Relaxed structures from a DFT study of these cases:
- the reaction O-H* + HfCl4 → O-HfCl3* + HCl at a full inhibitor layer of methanesulfonic acid (bound by MeSO3H + OH* → CH3SO3* + H2O; 3.4 per nm²), less one molecule per cell, on amorphous SiO2 with 4.1 OH per nm²
- HfCl4 adsorbed on a full inhibitor layer of methanesulfonic acid (bound by MeSO3H + OH* → CH3SO3* + H2O; 3.4 per nm²), less one molecule per cell, on amorphous SiO2 with 4.1 OH per nm²
- the reaction [CH3O3S]* + HfCl4 → Cl* + [CH3O3S]HfCl3 at a full inhibitor layer of methanesulfonic acid (bound by MeSO3H + OH* → CH3SO3* + H2O; 3.4 per nm²), less one molecule per cell, on amorphous SiO2 with 4.1 OH per nm²
- the reaction O-H* + HfCl4 → O-HfCl3* + HCl at a full inhibitor layer of methanesulfonic acid (bound by MeSO3H + OH* → CH3SO3* + H2O; 3.4 per nm²) on amorphous SiO2 with 4.1 OH per nm²
- HfCl4 adsorbed on a full inhibitor layer of methanesulfonic acid (bound by MeSO3H + OH* → CH3SO3* + H2O; 3.4 per nm²) on amorphous SiO2 with 4.1 OH per nm²
- the reaction [CH3O3S]* + HfCl4 → Cl* + [CH3O3S]HfCl3 at a full inhibitor layer of methanesulfonic acid (bound by MeSO3H + OH* → CH3SO3* + H2O; 3.4 per nm²) on amorphous SiO2 with 4.1 OH per nm²

They can include metastable forms and reference structures, such as a clean host or a free molecule. Learned potentials proposed many of the starting structures, and made any amorphous part.

A slab (C4Cl4H20HfO68S4Si29), relaxed in r2SCAN+rVV10 with the first 34 atoms held:
130
Lattice="12.0481 0 0 -0.1842 12.0409 0 0 0 27.5" pbc="T T F"
H 6.495 8.504 6
H 1.397 2.37 6.221
H 5.891 4.253 6.189
H 11.44 11.547 6.235
O 0.269 11.591 6.618
O 0.771 2.226 6.933
O 8.161 3.645 7.092
H 10.633 4.226 7.212
Si 6.606 3.958 7.436
Si 6.571 8.685 7.449
Si 0.771 0.764 7.654
O 7.192 10.182 7.743
H 2.94 4.14 7.884
Si 9.444 3.98 8.027
O 5.941 2.668 8.148
O 7.549 7.546 8.092
O 5.076 8.57 8.086
O 2.237 0.405 8.21
O 6.488 5.182 8.481
O 9.145 0.083 8.704
O 11.695 0.874 8.784
O 9.067 5.368 8.81
O 3.884 10.753 8.875
O 9.703 2.679 8.951
Si 7.654 6.183 8.968
Si 7.948 10.878 9
Si 3.326 0.06 9.347
Si 10.2 1.178 9.301
Si 4.285 9.267 9.312
O 8.806 9.659 9.647
O 2.968 8.441 9.835
O 6.863 11.426 10.101
O 5.329 9.28 10.562
O 2.308 11.819 10.685
Si 3.003 4.302 9.325
O 3.015 5.897 9.457
O 4.469 1.164 9.658
Si 5.347 2.521 9.651
O 4.366 3.747 9.986
O 1.789 3.606 10.14
O 7.327 6.451 10.529
Si 2.853 7.023 10.572
O 6.539 2.657 10.739
O 10.324 1.105 10.905
Si 9.213 9.484 11.214
O 1.399 6.793 11.263
O 11.724 3.297 11.527
O 10.701 10.004 11.502
O 4.134 7.033 11.581
O 9.024 3.197 11.741
Si 1.295 3.318 11.659
Si 7.106 11.482 11.725
O 9.009 7.975 11.751
Si 10.439 2.398 11.887
Si 4.971 8.406 11.917
Si 7.575 2.482 11.96
Si 7.675 7.079 11.969
Si 2 0.295 12.134
O 7.874 0.9 12.067
O 8.231 10.402 12.088
O 1.954 1.929 12.198
O 0.301 11.842 12.337
O 6.403 7.941 12.526
O 1.696 4.582 12.628
Si 1.167 6.12 12.725
Si 11.409 10.644 12.807
O 5.935 11.183 12.793
O 3.982 9.243 12.869
O 7.986 5.935 13.067
O 2.739 11.595 13.231
O 11.696 6.117 13.329
O 10.72 1.866 13.378
O 7.011 2.924 13.413
O 0.181 9.394 13.42
O 1.915 7.191 13.701
O 10.292 11.318 13.843
Si 3.362 10.285 13.956
Si 10.142 0.795 14.412
Si 1.14 8.486 14.364
Si 8.542 5.656 14.547
H 5.108 7.065 14.513
Si 5.938 11.351 14.452
O 6.046 0.902 14.704
Si 7.216 1.986 14.738
O 9.125 4.165 14.684
O 8.632 1.184 14.757
Si 11.295 6.497 14.868
O 9.702 6.726 14.938
O 2.312 9.448 14.878
O 4.531 10.735 14.937
H 10.014 10.275 15.188
O 7.13 10.672 15.264
O 0.103 7.769 15.397
O 0.696 11.663 15.459
H 9.499 3.908 15.551
O 7.286 5.786 15.627
C 4.933 6.882 15.571
H 4.469 5.914 15.745
O 11.758 5.19 15.778
O 10.92 0.953 15.853
O 1.066 2.035 15.93
H 4.362 7.698 16.018
O 7.059 2.875 16.102
O 7.14 8.144 16.098
S 0.415 0.783 16.162
Cl 9.962 9.656 16.349
S 6.476 6.873 16.396
O 4.978 3.981 16.748
S 5.867 2.943 17.182
O 10.412 3.722 17.156
Hf 7.396 10.088 17.182
S 11.263 4.883 17.257
O 5.34 1.64 17.422
H 1.184 3.637 17.461
O 10.728 6.082 17.821
O 6.337 6.49 17.751
C 0.314 0.456 17.883
Cl 8.326 0.155 17.959
C 0.733 4.452 18.023
H 1.365 5.338 18.031
Cl 5.195 10.031 17.954
H 11.616 11.576 18.027
H 1.337 0.357 18.243
H 7.322 4.401 18.316
H 11.849 1.293 18.354
C 6.817 3.471 18.561
H 7.515 2.673 18.802
Cl 8.403 8.797 18.923
H 0.489 4.155 19.043
H 6.11 3.631 19.373

A slab (C4Cl3H19HfO68S4Si29), relaxed in r2SCAN+rVV10 with the first 34 atoms held:
128
Lattice="12.0481 0 0 -0.1842 12.0409 0 0 0 27.5" pbc="T T F"
H 6.495 8.504 6
H 1.397 2.37 6.221
H 5.891 4.253 6.189
H 11.44 11.547 6.235
O 0.269 11.591 6.618
O 0.771 2.226 6.933
O 8.161 3.645 7.092
H 10.633 4.226 7.212
Si 6.606 3.958 7.436
Si 6.571 8.685 7.449
Si 0.771 0.764 7.654
O 7.192 10.182 7.743
H 2.94 4.14 7.884
Si 9.444 3.98 8.027
O 5.941 2.668 8.148
O 7.549 7.546 8.092
O 5.076 8.57 8.086
O 2.237 0.405 8.21
O 6.488 5.182 8.481
O 9.145 0.083 8.704
O 11.695 0.874 8.784
O 9.067 5.368 8.81
O 3.884 10.753 8.875
O 9.703 2.679 8.951
Si 7.654 6.183 8.968
Si 7.948 10.878 9
Si 3.326 0.06 9.347
Si 10.2 1.178 9.301
Si 4.285 9.267 9.312
O 8.806 9.659 9.647
O 2.968 8.441 9.835
O 6.863 11.426 10.101
O 5.329 9.28 10.562
O 2.308 11.819 10.685
Si 3.004 4.297 9.33
O 3.016 5.894 9.461
O 4.473 1.163 9.657
Si 5.353 2.518 9.655
O 4.369 3.743 9.989
O 1.79 3.611 10.157
O 7.324 6.444 10.528
Si 2.859 7.023 10.571
O 6.543 2.653 10.752
O 10.32 1.092 10.906
Si 9.197 9.479 11.22
O 1.413 6.801 11.277
O 10.681 10.001 11.497
O 11.728 3.266 11.558
O 4.138 7.032 11.584
Si 1.296 3.309 11.674
Si 7.097 11.481 11.715
O 9.041 3.175 11.766
O 9.006 7.965 11.752
Si 10.448 2.357 11.924
Si 4.972 8.408 11.922
Si 7.587 2.47 11.97
Si 7.671 7.074 11.967
Si 1.992 0.29 12.132
O 7.878 0.886 12.076
O 8.193 10.378 12.094
O 1.971 1.928 12.214
O 0.289 11.846 12.289
O 6.404 7.939 12.521
O 1.678 4.582 12.647
Si 1.157 6.125 12.728
O 5.874 11.222 12.74
Si 11.416 10.64 12.789
O 3.988 9.222 12.901
O 7.957 5.921 13.068
O 2.742 11.572 13.208
O 11.673 6.168 13.29
O 0.268 9.404 13.323
O 10.732 1.815 13.412
O 7.039 2.905 13.435
O 1.902 7.169 13.743
O 10.337 11.259 13.864
Si 3.349 10.28 13.964
H 5.137 6.326 14.079
Si 1.134 8.5 14.341
Si 10.184 0.709 14.443
Si 5.902 11.366 14.388
Si 8.547 5.625 14.532
O 6.074 0.897 14.724
Si 7.276 1.954 14.747
O 9.162 4.149 14.662
O 8.664 1.121 14.76
Si 11.278 6.542 14.834
O 9.684 6.717 14.924
O 2.296 9.455 14.901
O 4.519 10.757 14.942
C 4.841 6.271 15.126
O 7.121 10.612 15.104
O 1.058 0.046 15.185
H 4.054 6.993 15.339
H 4.552 5.262 15.415
O 0.022 7.862 15.353
H 9.583 3.926 15.521
O 11.83 5.25 15.709
O 7.323 5.731 15.654
O 6.616 8.062 15.72
O 10.925 0.858 15.911
O 7.144 2.829 16.124
S 6.209 6.712 16.123
S 0.283 0.288 16.371
H 11.233 10.16 16.378
O 4.963 3.667 16.845
Hf 7.33 9.862 16.902
H 1.242 3.375 17.034
O 10.453 3.8 17.071
C 11.712 10.801 17.115
S 11.454 4.832 17.201
S 6.01 2.779 17.263
O 0.781 1.178 17.367
O 5.961 6.486 17.5
Cl 9.097 8.445 17.537
H 0.596 10.354 17.462
O 5.687 1.427 17.578
C 0.936 4.159 17.721
H 1.655 4.975 17.77
Cl 8.304 11.788 17.848
H 11.036 10.995 17.945
O 11.139 6.005 17.95
Cl 5.399 9.748 18.18
H 7.254 4.497 18.274
C 6.946 3.496 18.565
H 0.767 3.729 18.706
H 7.798 2.846 18.757
H 6.284 3.535 19.429

A slab (C4H20O68S4Si29), relaxed in r2SCAN+rVV10 with the first 34 atoms held:
125
Lattice="12.0481 0 0 -0.1842 12.0409 0 0 0 27.5" pbc="T T F"
H 6.495 8.504 6
H 1.397 2.37 6.221
H 5.891 4.253 6.189
H 11.44 11.547 6.235
O 0.269 11.591 6.618
O 0.771 2.226 6.933
O 8.161 3.645 7.092
H 10.633 4.226 7.212
Si 6.606 3.958 7.436
Si 6.571 8.685 7.449
Si 0.771 0.764 7.654
O 7.192 10.182 7.743
H 2.94 4.14 7.884
Si 9.444 3.98 8.027
O 5.941 2.668 8.148
O 7.549 7.546 8.092
O 5.076 8.57 8.086
O 2.237 0.405 8.21
O 6.488 5.182 8.481
O 9.145 0.083 8.704
O 11.695 0.874 8.784
O 9.067 5.368 8.81
O 3.884 10.753 8.875
O 9.703 2.679 8.951
Si 7.654 6.183 8.968
Si 7.948 10.878 9
Si 3.326 0.06 9.347
Si 10.2 1.178 9.301
Si 4.285 9.267 9.312
O 8.806 9.659 9.647
O 2.968 8.441 9.835
O 6.863 11.426 10.101
O 5.329 9.28 10.562
O 2.308 11.819 10.685
Si 3.003 4.291 9.33
O 2.984 5.888 9.463
O 4.468 1.166 9.658
Si 5.354 2.519 9.655
O 4.377 3.751 9.986
O 1.801 3.575 10.152
O 7.328 6.439 10.525
Si 2.843 7.021 10.572
O 6.548 2.637 10.751
O 10.336 1.096 10.908
Si 9.189 9.486 11.226
O 1.402 6.793 11.294
O 10.668 10.015 11.532
O 11.748 3.263 11.581
O 4.127 7.024 11.574
Si 1.32 3.295 11.678
O 9.01 7.968 11.743
Si 7.089 11.495 11.711
O 9.05 3.178 11.754
Si 10.457 2.361 11.923
Si 4.974 8.387 11.91
Si 7.598 2.473 11.966
Si 7.676 7.074 11.961
Si 2.006 0.274 12.144
O 7.902 0.889 12.091
O 8.16 10.368 12.092
O 1.979 1.91 12.226
O 0.309 11.824 12.34
O 6.406 7.933 12.494
O 1.733 4.567 12.633
O 5.831 11.295 12.707
Si 1.201 6.102 12.752
Si 11.404 10.637 12.833
O 4.011 9.223 12.893
O 7.996 5.926 13.05
O 2.765 11.574 13.231
O 10.712 1.834 13.427
O 7.048 2.922 13.428
O 11.74 6.065 13.386
O 0.228 9.388 13.392
O 1.933 7.182 13.733
O 10.302 11.288 13.87
Si 3.386 10.27 13.964
Si 1.163 8.491 14.364
Si 5.927 11.397 14.357
Si 10.157 0.733 14.461
Si 8.587 5.681 14.517
O 9.183 4.183 14.633
O 6.076 0.915 14.758
O 8.663 1.208 14.832
Si 7.261 2.003 14.755
Si 11.326 6.513 14.9
O 9.735 6.764 14.914
O 2.336 9.448 14.9
O 4.576 10.732 14.942
H 7.317 9.789 15.046
O 7.258 10.761 14.971
H 9.99 4.054 15.144
O 7.178 8.16 15.175
H 4.795 6.632 15.348
O 0.761 11.787 15.323
O 0.096 7.817 15.404
O 4.895 3.867 15.7
O 7.385 5.814 15.657
O 10.912 0.871 15.929
O 11.626 5.217 15.884
O 7.08 2.844 16.165
S 6.888 7.206 16.221
H 10.725 10.121 16.231
C 5.153 6.982 16.314
S 0.125 0.059 16.462
H 4.743 7.964 16.553
H 4.725 1.252 16.681
S 5.705 3.389 16.781
H 4.94 6.259 17.096
C 11.222 10.627 17.056
C 4.959 1.953 17.477
S 11.806 5.141 17.499
O 7.45 7.418 17.514
H -0.034 10 17.463
O 0.672 0.786 17.553
H 9.52 4.537 17.623
O 0.197 3.814 17.757
O 6.087 4.269 17.84
H 9.759 6.314 17.754
H 10.512 10.899 17.834
O 0.526 6.274 17.905
H 4.044 2.302 17.957
C 10.136 5.333 18.039
H 5.638 1.526 18.211
H 10.161 5.248 19.124

A slab (C4Cl4H20HfO68S4Si29), relaxed in r2SCAN+rVV10 with the first 34 atoms held:
130
Lattice="12.0481 0 0 -0.1842 12.0409 0 0 0 27.5" pbc="T T F"
H 6.495 8.504 6
H 1.397 2.37 6.221
H 5.891 4.253 6.189
H 11.44 11.547 6.235
O 0.269 11.591 6.618
O 0.771 2.226 6.933
O 8.161 3.645 7.092
H 10.633 4.226 7.212
Si 6.606 3.958 7.436
Si 6.571 8.685 7.449
Si 0.771 0.764 7.654
O 7.192 10.182 7.743
H 2.94 4.14 7.884
Si 9.444 3.98 8.027
O 5.941 2.668 8.148
O 7.549 7.546 8.092
O 5.076 8.57 8.086
O 2.237 0.405 8.21
O 6.488 5.182 8.481
O 9.145 0.083 8.704
O 11.695 0.874 8.784
O 9.067 5.368 8.81
O 3.884 10.753 8.875
O 9.703 2.679 8.951
Si 7.654 6.183 8.968
Si 7.948 10.878 9
Si 3.326 0.06 9.347
Si 10.2 1.178 9.301
Si 4.285 9.267 9.312
O 8.806 9.659 9.647
O 2.968 8.441 9.835
O 6.863 11.426 10.101
O 5.329 9.28 10.562
O 2.308 11.819 10.685
Si 3.006 4.29 9.325
O 3.032 5.888 9.431
O 4.471 1.159 9.654
Si 5.351 2.513 9.651
O 4.367 3.735 9.993
O 1.784 3.607 10.143
O 7.343 6.431 10.536
Si 2.863 7.012 10.543
O 6.546 2.626 10.74
O 10.319 1.093 10.909
O 1.4 6.8 11.208
Si 9.178 9.488 11.228
O 10.648 10.043 11.541
O 11.72 3.263 11.557
O 4.137 7.011 11.56
Si 1.29 3.312 11.663
Si 7.07 11.484 11.714
O 9.022 3.175 11.763
O 9.009 7.972 11.753
Si 10.433 2.366 11.917
Si 4.973 8.38 11.906
Si 7.573 2.459 11.97
Si 7.689 7.06 11.98
Si 1.997 0.288 12.14
O 7.882 0.876 12.102
O 8.148 10.363 12.097
O 1.963 1.927 12.201
O 0.3 11.836 12.353
O 6.399 7.908 12.512
O 1.66 4.604 12.609
Si 1.142 6.148 12.665
O 5.805 11.256 12.69
Si 11.378 10.66 12.841
O 3.977 9.197 12.877
O 8.039 5.929 13.083
O 11.645 6.235 13.202
O 2.742 11.569 13.23
O 10.69 1.844 13.422
O 6.992 2.908 13.414
O 0.175 9.415 13.432
O 1.894 7.202 13.665
Si 3.36 10.254 13.947
O 10.324 11.319 13.924
Si 5.897 11.371 14.347
Si 1.119 8.477 14.352
Si 10.115 0.765 14.458
H 4.952 6.805 14.532
Si 8.551 5.59 14.568
O 6.035 0.891 14.696
O 9.063 4.069 14.697
O 8.622 1.204 14.84
Si 7.2 1.989 14.75
Si 11.351 6.438 14.805
O 2.278 9.463 14.887
O 4.557 10.679 14.927
O 7.238 10.746 14.949
O 9.771 6.561 15.043
H 7.301 9.784 15.084
O 1.169 0.802 15.256
O 7.305 8.143 15.321
O 0.08 7.746 15.383
H 9.402 3.846 15.589
Cl 0.146 4.727 15.576
O 7.297 5.759 15.65
C 4.983 6.944 15.611
O 10.872 0.948 15.948
H 4.479 7.866 15.903
O 6.957 2.834 16.136
O 4.721 3.829 16.103
H 4.563 6.078 16.119
S 6.655 7.125 16.11
S 0.313 1.024 16.372
S 5.555 2.994 16.915
O 0.481 2.292 17.072
H 0.052 10.842 17.062
O 5.091 1.709 17.328
O 6.735 7.193 17.533
C 0.264 11.787 17.557
Cl 9.698 3.448 17.699
H 1.291 11.816 17.922
H 6.574 4.815 18.01
O 11.413 6.037 18.075
C 6.126 3.876 18.323
Cl 2.192 4.553 18.413
H 11.614 11.991 18.367
Hf 11.97 3.914 18.497
H 6.841 3.249 18.85
H 5.24 4.055 18.932
H 9.059 7.486 18.95
H 8.834 5.72 19.111
S 11.048 6.391 19.487
C 9.305 6.603 19.536
O 11.685 7.54 20.03
Cl -0.003 2.216 20.121
O 11.341 5.081 20.185
H 9.021 6.746 20.577

A slab (C3ClH17O65S3Si29), relaxed in r2SCAN+rVV10 with the first 34 atoms held:
118
Lattice="12.0481 0 0 -0.1842 12.0409 0 0 0 27.5" pbc="T T F"
H 6.495 8.504 6
H 1.397 2.37 6.221
H 5.891 4.253 6.189
H 11.44 11.547 6.235
O 0.269 11.591 6.618
O 0.771 2.226 6.933
O 8.161 3.645 7.092
H 10.633 4.226 7.212
Si 6.606 3.958 7.436
Si 6.571 8.685 7.449
Si 0.771 0.764 7.654
O 7.192 10.182 7.743
H 2.94 4.14 7.884
Si 9.444 3.98 8.027
O 5.941 2.668 8.148
O 7.549 7.546 8.092
O 5.076 8.57 8.086
O 2.237 0.405 8.21
O 6.488 5.182 8.481
O 9.145 0.083 8.704
O 11.695 0.874 8.784
O 9.067 5.368 8.81
O 3.884 10.753 8.875
O 9.703 2.679 8.951
Si 7.654 6.183 8.968
Si 7.948 10.878 9
Si 3.326 0.06 9.347
Si 10.2 1.178 9.301
Si 4.285 9.267 9.312
O 8.806 9.659 9.647
O 2.968 8.441 9.835
O 6.863 11.426 10.101
O 5.329 9.28 10.562
O 2.308 11.819 10.685
Si 2.999 4.294 9.329
O 2.991 5.891 9.461
O 4.47 1.166 9.656
Si 5.352 2.52 9.657
O 4.369 3.749 9.986
O 1.79 3.596 10.155
O 7.332 6.438 10.529
Si 2.85 7.022 10.571
O 6.535 2.648 10.765
O 10.333 1.094 10.905
Si 9.186 9.486 11.224
O 1.41 6.805 11.293
O 10.667 10.015 11.514
O 11.732 3.273 11.571
O 4.136 7.022 11.573
Si 1.303 3.304 11.676
O 9.013 7.969 11.747
Si 7.081 11.487 11.717
O 9.039 3.173 11.757
Si 10.449 2.361 11.919
Si 4.975 8.392 11.912
Si 7.59 2.462 11.974
Si 7.683 7.073 11.966
Si 2.006 0.285 12.14
O 7.897 0.882 12.071
O 8.165 10.37 12.095
O 1.972 1.92 12.213
O 0.313 11.817 12.308
O 6.407 7.93 12.502
O 1.702 4.577 12.641
Si 1.181 6.116 12.745
O 5.837 11.283 12.729
Si 11.422 10.625 12.803
O 3.995 9.207 12.897
O 8.002 5.932 13.064
O 2.769 11.573 13.213
O 11.707 6.134 13.345
O 0.248 9.373 13.347
O 10.728 1.813 13.408
O 7.051 2.883 13.451
O 1.928 7.171 13.749
O 10.382 11.257 13.905
Si 3.375 10.274 13.958
H 5.083 6.279 14.182
Si 10.195 0.707 14.446
Si 1.15 8.488 14.353
Si 5.922 11.364 14.391
Si 8.592 5.611 14.521
O 9.225 4.126 14.561
O 6.096 0.881 14.794
O 8.675 1.099 14.77
Si 7.296 1.94 14.766
Si 11.33 6.497 14.899
O 2.293 9.481 14.896
O 4.555 10.713 14.947
O 9.732 6.678 14.985
O 7.228 10.656 14.982
O 1.119 0.501 15.104
H 7.2 9.698 15.143
H 9.929 3.967 15.202
C 4.915 6.415 15.25
O 6.994 8.009 15.345
H 4.226 7.24 15.426
O 0.069 7.834 15.395
O 7.363 5.635 15.634
H 4.567 5.497 15.72
O 10.905 0.925 15.929
S 6.432 6.861 16.011
O 7.242 2.828 16.145
Cl 11.925 4.95 16.093
S 0.387 0.739 16.316
H 11.775 10.496 16.619
O 5.024 3.613 16.825
O 0.733 1.825 17.168
C 0.141 11.285 17.246
S 6.131 2.839 17.299
O 6.291 6.87 17.428
H 1.167 11.053 17.526
O 5.924 1.505 17.763
H 7.257 4.736 18.12
H 11.574 11.448 18.127
C 7.022 3.75 18.512
H 7.913 3.186 18.777
H 6.354 3.835 19.367

A molecule (CCl3H3HfO3S), relaxed in r2SCAN+rVV10:
12
CCl3H3HfO3S
C -1.801 0.547 -0.606
S -0.416 0.939 0.404
O -0.155 -0.266 1.272
O 0.801 0.894 -0.494
O -0.641 2.163 1.083
H -1.615 -0.394 -1.119
H -1.928 1.364 -1.315
H -2.667 0.474 0.048
Hf 1.644 -0.945 0.256
Cl 3.659 -0.308 -0.704
Cl 2.365 -1.866 2.257
Cl 0.755 -2.602 -1.082

A slab (C4Cl4H20HfO68S4Si29), relaxed in r2SCAN+rVV10 with the first 34 atoms held:
130
Lattice="12.0481 0 0 -0.1842 12.0409 0 0 0 27.5" pbc="T T F"
H 6.495 8.504 6
H 1.397 2.37 6.221
H 5.891 4.253 6.189
H 11.44 11.547 6.235
O 0.269 11.591 6.618
O 0.771 2.226 6.933
O 8.161 3.645 7.092
H 10.633 4.226 7.212
Si 6.606 3.958 7.436
Si 6.571 8.685 7.449
Si 0.771 0.764 7.654
O 7.192 10.182 7.743
H 2.94 4.14 7.884
Si 9.444 3.98 8.027
O 5.941 2.668 8.148
O 7.549 7.546 8.092
O 5.076 8.57 8.086
O 2.237 0.405 8.21
O 6.488 5.182 8.481
O 9.145 0.083 8.704
O 11.695 0.874 8.784
O 9.067 5.368 8.81
O 3.884 10.753 8.875
O 9.703 2.679 8.951
Si 7.654 6.183 8.968
Si 7.948 10.878 9
Si 3.326 0.06 9.347
Si 10.2 1.178 9.301
Si 4.285 9.267 9.312
O 8.806 9.659 9.647
O 2.968 8.441 9.835
O 6.863 11.426 10.101
O 5.329 9.28 10.562
O 2.308 11.819 10.685
Si 2.992 4.291 9.336
O 2.965 5.887 9.486
O 4.471 1.167 9.657
Si 5.353 2.521 9.659
O 4.372 3.753 9.986
O 1.792 3.577 10.163
O 7.32 6.451 10.52
Si 2.843 7.028 10.591
O 6.538 2.647 10.774
O 10.338 1.092 10.906
Si 9.215 9.489 11.213
O 1.42 6.808 11.349
O 10.7 10.007 11.485
O 11.745 3.257 11.607
O 4.151 7.028 11.569
Si 1.318 3.294 11.693
O 9.038 7.968 11.726
Si 7.093 11.469 11.717
O 9.049 3.154 11.779
Si 10.462 2.34 11.946
Si 7.694 7.099 11.939
Si 4.979 8.403 11.917
Si 7.598 2.447 11.978
Si 2.021 0.277 12.148
O 7.898 0.867 12.077
O 8.195 10.369 12.088
O 1.991 1.912 12.227
O 0.329 11.808 12.319
O 6.429 7.963 12.488
O 1.739 4.566 12.647
O 5.863 11.245 12.74
Si 1.206 6.097 12.801
Si 11.448 10.598 12.792
O 3.993 9.202 12.906
O 7.983 5.941 13.026
O 2.797 11.571 13.209
O 0.275 9.339 13.315
O 10.735 1.77 13.428
H 5.552 5.799 13.447
O 11.752 6.068 13.444
O 7.053 2.843 13.464
O 1.951 7.162 13.794
O 10.382 11.209 13.878
Si 3.373 10.268 13.973
C 5.035 5.714 14.397
H 4.085 6.248 14.377
Si 1.159 8.485 14.372
Si 5.936 11.298 14.402
Si 10.226 0.651 14.463
O 9.244 4.182 14.519
Si 8.6 5.643 14.477
H 4.869 4.678 14.681
O 6.144 0.813 14.817
O 8.705 1.062 14.805
Si 7.322 1.886 14.759
Si 11.286 6.542 14.94
O 9.689 6.772 14.899
O 2.284 9.495 14.906
O 7.215 10.518 14.98
O 4.553 10.703 14.96
O 1.135 0.286 15.15
H 7.09 9.583 15.188
H 9.639 3.842 15.357
O 0.053 7.868 15.402
O 6.223 7.854 15.363
O 7.357 5.699 15.591
S 6.005 6.47 15.639
O 10.932 0.776 15.949
O 11.686 5.35 16.011
O 7.202 2.857 16.1
S 0.39 0.487 16.362
Cl 2.868 4.389 16.379
H 11.639 10.267 16.521
O 10.354 3.497 16.809
O 5.443 6.153 16.931
C 0.038 10.99 17.201
O 0.777 1.499 17.285
S 10.898 4.764 17.256
S 6.629 2.539 17.535
H 1.041 10.678 17.489
O 5.446 3.376 17.647
O 6.461 1.142 17.72
O 9.967 5.746 17.724
H 0.786 3.715 17.988
H 11.462 11.137 18.079
H 8.041 4.224 18.345
H 8.764 2.576 18.426
C 0.12 4.467 18.403
Hf 4.122 5.021 18.372
C 7.87 3.175 18.581
H 0.638 5.404 18.602
Cl 2.852 6.986 18.686
H 11.675 4.097 19.302
H 7.481 3.076 19.593
Cl 3.007 3.554 19.815
Cl 5.884 5.555 19.889

A slab (C4Cl4H20HfO68S4Si29), relaxed in r2SCAN+rVV10 with the first 34 atoms held:
130
Lattice="12.0481 0 0 -0.1842 12.0409 0 0 0 27.5" pbc="T T F"
H 6.495 8.504 6
H 1.397 2.37 6.221
H 5.891 4.253 6.189
H 11.44 11.547 6.235
O 0.269 11.591 6.618
O 0.771 2.226 6.933
O 8.161 3.645 7.092
H 10.633 4.226 7.212
Si 6.606 3.958 7.436
Si 6.571 8.685 7.449
Si 0.771 0.764 7.654
O 7.192 10.182 7.743
H 2.94 4.14 7.884
Si 9.444 3.98 8.027
O 5.941 2.668 8.148
O 7.549 7.546 8.092
O 5.076 8.57 8.086
O 2.237 0.405 8.21
O 6.488 5.182 8.481
O 9.145 0.083 8.704
O 11.695 0.874 8.784
O 9.067 5.368 8.81
O 3.884 10.753 8.875
O 9.703 2.679 8.951
Si 7.654 6.183 8.968
Si 7.948 10.878 9
Si 3.326 0.06 9.347
Si 10.2 1.178 9.301
Si 4.285 9.267 9.312
O 8.806 9.659 9.647
O 2.968 8.441 9.835
O 6.863 11.426 10.101
O 5.329 9.28 10.562
O 2.308 11.819 10.685
Si 2.993 4.295 9.333
O 2.979 5.892 9.468
O 4.47 1.166 9.656
Si 5.349 2.522 9.657
O 4.369 3.752 9.983
O 1.79 3.594 10.164
O 7.309 6.46 10.518
Si 2.846 7.024 10.58
O 6.526 2.641 10.777
O 10.318 1.094 10.906
Si 9.207 9.488 11.218
O 1.413 6.815 11.314
O 10.689 10.016 11.506
O 11.728 3.261 11.57
O 4.145 7.022 11.568
Si 1.299 3.307 11.688
O 9.013 7.971 11.738
Si 7.095 11.477 11.714
O 9.024 3.176 11.768
Si 10.438 2.364 11.917
Si 4.974 8.392 11.909
Si 7.58 2.458 11.986
Si 7.678 7.08 11.951
Si 2.015 0.289 12.142
O 7.888 0.876 12.096
O 8.193 10.378 12.088
O 1.98 1.924 12.219
O 0.317 11.839 12.34
O 6.411 7.942 12.526
O 1.681 4.582 12.649
O 5.863 11.233 12.73
Si 1.168 6.123 12.766
Si 11.429 10.629 12.809
O 3.992 9.214 12.885
O 8.002 5.91 13.015
O 2.784 11.583 13.218
O 11.685 6.151 13.345
O 0.272 9.384 13.332
O 10.685 1.821 13.409
O 7.048 2.854 13.475
O 1.911 7.168 13.776
O 10.354 11.262 13.877
Si 3.365 10.268 13.96
Si 1.142 8.498 14.37
Si 5.94 11.283 14.384
Si 10.203 0.705 14.452
Si 8.514 5.708 14.522
O 9.062 4.216 14.735
H 5.336 7.935 14.686
O 6.138 0.798 14.793
Si 7.291 1.898 14.766
O 8.693 1.09 14.864
Si 11.254 6.575 14.865
O 9.657 6.792 14.907
O 2.31 9.463 14.899
O 7.233 10.516 14.935
O 4.563 10.674 14.95
H 4.494 6.522 15.441
O 0.026 7.874 15.384
O 0.954 11.966 15.371
O 7.188 5.95 15.499
H 7.219 9.725 15.494
H 9.493 3.989 15.584
C 5.064 7.435 15.611
O 0.922 2.37 15.656
O 11.703 5.289 15.807
O 11.011 0.907 15.885
S 0.542 1.046 16.037
O 7.129 2.794 16.16
H 4.527 8.108 16.28
S 6.556 7.029 16.419
Cl 4.093 4.313 16.48
O 7.401 8.18 16.505
O 10.394 3.755 17.129
S 11.192 4.958 17.27
H 1.177 3.841 17.486
O 5.675 1.354 17.573
S 6.701 2.332 17.6
H 8.441 0.786 17.683
O 6.27 6.352 17.668
C 0.686 0.858 17.778
O 10.562 6.117 17.819
H 1.735 1.03 18.021
H 0.201 11.889 18.049
C 0.647 4.589 18.073
H 1.229 5.508 18.143
H 8.961 2.43 18.198
H 0.056 1.605 18.256
C 8.183 1.672 18.262
O 6.459 3.579 18.316
Hf 4.796 5.003 18.73
Cl 3.351 6.888 18.762
H 0.4 4.227 19.07
H 7.962 1.407 19.295
Cl 3.412 3.387 19.745
Cl 6.064 5.528 20.649
